Relaxed structures: Pnma Ba3GeO(010) on F-43m GaP(100)

1 cell of Ba3GeO(010) on 4 of GaP(100), with [100] along [01-1]; the film is strained by +2.4% and +1.3% in the plane and −1.4% along its normal. The learned potential PET-MAD placed the film on the substrate, for up to three pairs of terminations. DFT then relaxed up to 6 Å on each side of the interface, with the rest of the substrate held and the rest of the film rigid, and the same atoms of each slab alone.

The interface (30 Ba, 28 Ga, 10 Ge, 10 O and 28 P atoms), relaxed in r2SCAN+rVV10:
106
Lattice="0 7.6854 0 -7.6854 0 0 0 0 60.48" pbc="T T F"
P -1.919 3.831 7.632
P -5.761 7.674 7.632
Ga -4.31 -0.001 9.329
Ga -3.376 3.841 9.325
Ga -0.467 3.842 9.329
Ga -7.219 7.684 9.325
P -7.683 1.92 10.607
P -3.843 1.922 10.607
P -3.841 5.763 10.607
P 0 5.765 10.607
Ga -5.763 1.947 11.987
Ga -1.92 1.894 11.985
Ga -5.763 5.737 11.985
Ga -1.92 5.79 11.987
P -1.922 3.842 13.329
P -5.765 7.684 13.329
P -5.765 3.842 13.356
P -1.922 7.685 13.356
Ga -3.843 0 14.695
Ga 0 0 14.695
Ga -3.843 3.843 14.695
Ga 0 3.843 14.695
P -3.843 1.921 16.054
P 0 1.921 16.054
P -3.843 5.764 16.054
P 0 5.764 16.054
Ga -5.764 1.921 17.412
Ga -1.921 1.921 17.412
Ga -5.764 5.764 17.412
Ga -1.921 5.764 17.412
P -5.764 0 18.771
P -1.921 0 18.771
P -5.764 3.843 18.771
P -1.921 3.843 18.771
Ga -3.843 0 20.13
Ga 0 0 20.13
Ga -3.843 3.843 20.13
Ga 0 3.843 20.13
P -3.886 1.923 21.444
P -0.008 1.919 21.522
P -7.632 5.772 21.478
P -3.837 5.765 21.508
Ga -2.012 1.913 22.81
Ga -1.857 5.763 22.812
Ga -5.731 1.951 22.892
Ga -5.756 5.775 22.921
P -2.017 3.845 24.137
P -1.933 7.677 24.19
P -5.66 0.036 24.295
P -5.738 3.856 24.315
Ga -0.059 0.701 25.341
Ga -0.161 3.174 25.33
Ga -3.648 6.928 25.594
Ga -3.652 4.355 25.775
Ba -6.373 5.725 26.933
O -7.417 0.211 27.118
Ba -5.421 1.867 27.166
P -0.837 3.507 27.655
P -3.604 7.04 28.067
Ba -0.893 0.653 29.209
Ba -3.297 4.31 29.4
Ge -7.42 4.006 29.621
Ge -4.165 0.672 29.944
Ba -6.148 6.185 31.711
Ba -5.766 2.353 31.958
O -3.964 4.436 32.205
O -0.177 0.51 32.251
Ba -1.812 2.697 32.563
Ba -2.359 6.54 32.563
Ba -7.277 0.39 34.806
Ge -3.957 0.75 34.806
Ba -4.579 4.232 34.806
Ge -0.215 4.593 34.806
Ba -1.812 2.697 37.049
Ba -2.359 6.541 37.049
O -0.164 0.505 37.444
O -4.007 4.347 37.445
Ba -5.654 2.155 37.84
Ba -6.202 5.998 37.84
Ge -4.057 0.259 40.083
Ba -0.736 0.62 40.083
Ge -0.114 4.103 40.082
Ba -3.434 4.462 40.083
Ba -5.654 2.155 42.325
Ba -6.202 5.998 42.325
O -0.165 0.505 42.722
O -4.007 4.347 42.721
Ba -1.812 2.697 43.116
Ba -2.359 6.54 43.116
Ba -7.277 0.39 45.36
Ge -3.957 0.75 45.359
Ba -4.579 4.232 45.36
Ge -0.215 4.593 45.359
Ba -1.812 2.697 47.603
Ba -2.359 6.541 47.602
O -0.251 0.489 48
O -3.934 4.33 48.083
Ba -5.71 2.129 48.432
Ba -6.253 6.016 48.415
Ge -0.083 4.048 50.542
Ge -4.297 0.108 50.626
Ba -3.308 4.526 50.615
Ba -1.065 0.665 50.799
Ba -5.874 2.087 52.72
Ba -6.383 6.044 52.823
O -7.43 0.386 52.869

The strained slab of Pnma Ba3GeO(010) alone (30 Ba, 10 Ge and 10 O atoms), relaxed in r2SCAN+rVV10:
50
Lattice="0 7.6854 0 -7.6854 0 0 0 0 40.32" pbc="T T F"
O -7.393 0.451 7.333
Ba -6.373 6.093 7.412
Ba -5.853 2.152 7.506
Ba -1.023 0.703 9.439
Ge -4.283 0.182 9.607
Ba -3.309 4.544 9.646
Ge -0.057 4.119 9.687
Ba -5.709 2.204 11.814
Ba -6.224 6.093 11.828
O -0.219 0.55 12.243
O -3.912 4.393 12.151
Ba -1.791 2.748 12.64
Ba -2.338 6.591 12.64
Ba -7.255 0.44 14.883
Ge -3.936 0.801 14.883
Ba -4.558 4.283 14.883
Ge -0.194 4.644 14.883
Ba -1.791 2.748 17.126
Ba -2.338 6.591 17.126
O -0.143 0.555 17.522
O -3.986 4.397 17.522
Ba -5.633 2.205 17.917
Ba -6.181 6.048 17.917
Ge -4.036 0.31 20.16
Ba -0.715 0.671 20.16
Ge -0.093 4.153 20.16
Ba -3.413 4.513 20.16
Ba -5.633 2.205 22.403
Ba -6.181 6.048 22.403
O -0.143 0.556 22.799
O -3.986 4.398 22.798
Ba -1.791 2.748 23.193
Ba -2.338 6.591 23.194
Ba -7.255 0.44 25.437
Ge -3.936 0.801 25.436
Ba -4.558 4.283 25.437
Ge -0.194 4.644 25.436
Ba -1.791 2.748 27.68
Ba -2.338 6.591 27.68
O -0.23 0.539 28.078
O -3.913 4.38 28.16
Ba -5.689 2.18 28.51
Ba -6.232 6.066 28.492
Ge -0.062 4.098 30.62
Ge -4.276 0.159 30.703
Ba -3.287 4.576 30.693
Ba -1.044 0.716 30.876
Ba -5.853 2.138 32.798
O -7.409 0.436 32.946
Ba -6.362 6.095 32.9

The interface (30 Ba, 28 Ga, 10 Ge, 10 O and 28 P atoms), relaxed in r2SCAN+rVV10:
106
Lattice="0 7.6854 0 -7.6854 0 0 0 0 60.48" pbc="T T F"
Ga -5.764 1.923 7.83
Ga -1.921 5.766 7.83
P -1.918 0.254 7.96
P -1.916 3.591 7.96
P -5.761 4.096 7.96
P -5.759 7.434 7.96
Ga -7.683 3.841 9.408
Ga -3.838 3.842 9.407
Ga -7.681 7.685 9.407
Ga -3.84 7.684 9.408
P -7.679 1.92 10.792
P -3.845 1.92 10.791
P -3.836 5.762 10.792
P -0.002 5.763 10.791
Ga -5.759 1.921 12.147
Ga -1.92 1.922 12.139
Ga -5.763 5.765 12.139
Ga -1.917 5.763 12.147
P -5.764 0 13.5
P -1.921 0 13.5
P -5.764 3.843 13.5
P -1.921 3.843 13.5
Ga -3.843 0 14.859
Ga 0 0 14.859
Ga -3.843 3.843 14.859
Ga 0 3.843 14.859
P -3.843 1.921 16.217
P 0 1.921 16.217
P -3.843 5.764 16.217
P 0 5.764 16.217
Ga -5.764 1.921 17.576
Ga -1.921 1.921 17.576
Ga -5.764 5.764 17.576
Ga -1.921 5.764 17.576
P -5.764 0 18.934
P -1.921 0 18.934
P -5.764 3.843 18.934
P -1.921 3.843 18.934
Ga -7.678 0.03 20.284
Ga -3.852 0 20.311
Ga -7.67 3.839 20.303
Ga -3.855 3.865 20.31
P -7.644 5.795 21.62
P -7.645 1.922 21.671
P -3.893 1.936 21.662
P -3.859 5.776 21.699
Ga -1.942 2.01 22.936
Ga -1.86 5.819 22.969
Ga -5.752 1.872 23.136
Ga -5.801 5.741 23.092
P -1.737 0.142 24.339
P -1.942 3.907 24.335
P -5.865 3.827 24.488
P -5.843 7.638 24.606
Ga -3.701 7.16 25.294
Ga -0.119 2.916 25.608
Ba -0.387 6.107 26.419
Ba -3.773 3.565 26.709
O -3.309 6.123 26.766
Ba -3.809 6.949 29.094
Ba -7.567 2.203 29.187
Ge -7.394 6.588 29.672
Ge -3.608 2.551 29.822
Ba -1.64 4.794 31.535
Ba -5.502 4.445 31.598
O -7.553 2.685 31.907
O -3.699 6.48 31.967
Ba -5.811 0.464 32.295
Ba -1.968 1.011 32.295
Ge -3.864 2.609 34.538
Ba -7.346 3.231 34.539
Ba -3.503 5.928 34.539
Ge -0.021 6.553 34.538
Ba -5.811 0.464 36.781
Ba -1.969 1.011 36.781
O -7.461 2.659 37.177
O -3.619 6.502 37.177
Ba -5.269 4.306 37.572
Ba -1.426 4.854 37.572
Ba -7.576 2.086 39.815
Ge -3.373 2.709 39.815
Ge -7.216 6.451 39.815
Ba -3.734 7.074 39.815
Ba -5.269 4.306 42.058
Ba -1.426 4.854 42.058
O -7.461 2.659 42.453
O -3.619 6.502 42.454
Ba -5.811 0.464 42.849
Ba -1.968 1.011 42.849
Ge -3.864 2.609 45.092
Ba -7.346 3.231 45.092
Ba -3.503 5.928 45.092
Ge -0.021 6.553 45.092
Ba -5.811 0.464 47.335
Ba -1.969 1.011 47.335
O -3.603 6.589 47.733
O -7.444 2.586 47.815
Ba -1.444 4.905 48.147
Ba -5.243 4.362 48.165
Ba -7.639 1.96 50.348
Ge -7.162 6.421 50.275
Ge -3.222 2.949 50.359
Ba -3.779 7.403 50.531
Ba -5.201 4.526 52.453
Ba -1.472 5.035 52.555
O -3.5 6.082 52.601
